Relaxed crystal structures

TlNb4O5F (P4/mmm), relaxed in r2SCAN:
{"group": "P4/mmm", "cell": {"a": 4.169, "c": 8.51}, "sites": [["Tl", "1a", 0, 0, 0], ["Nb", "2e", 0, 0.5, 0.5], ["Nb", "2h", 0.5, 0.5, 0.2637], ["O", "1b", 0, 0, 0.5], ["O", "4i", 0, 0.5, 0.2539], ["F", "1c", 0.5, 0.5, 0]]}

CsNb4O5F (P4/mmm), relaxed in r2SCAN:
{"group": "P4/mmm", "cell": {"a": 4.181, "c": 8.708}, "sites": [["Cs", "1a", 0, 0, 0], ["Nb", "2e", 0, 0.5, 0.5], ["Nb", "2h", 0.5, 0.5, 0.2687], ["O", "1b", 0, 0, 0.5], ["O", "4i", 0, 0.5, 0.2607], ["F", "1c", 0.5, 0.5, 0]]}

KNb4O4F2 (P4/mmm), relaxed in r2SCAN:
{"group": "P4/mmm", "cell": {"a": 4.241, "c": 8.246}, "sites": [["K", "1a", 0, 0, 0], ["Nb", "2e", 0, 0.5, 0.5], ["Nb", "2h", 0.5, 0.5, 0.2653], ["F", "1b", 0, 0, 0.5], ["O", "4i", 0, 0.5, 0.2499], ["F", "1c", 0.5, 0.5, 0]]}
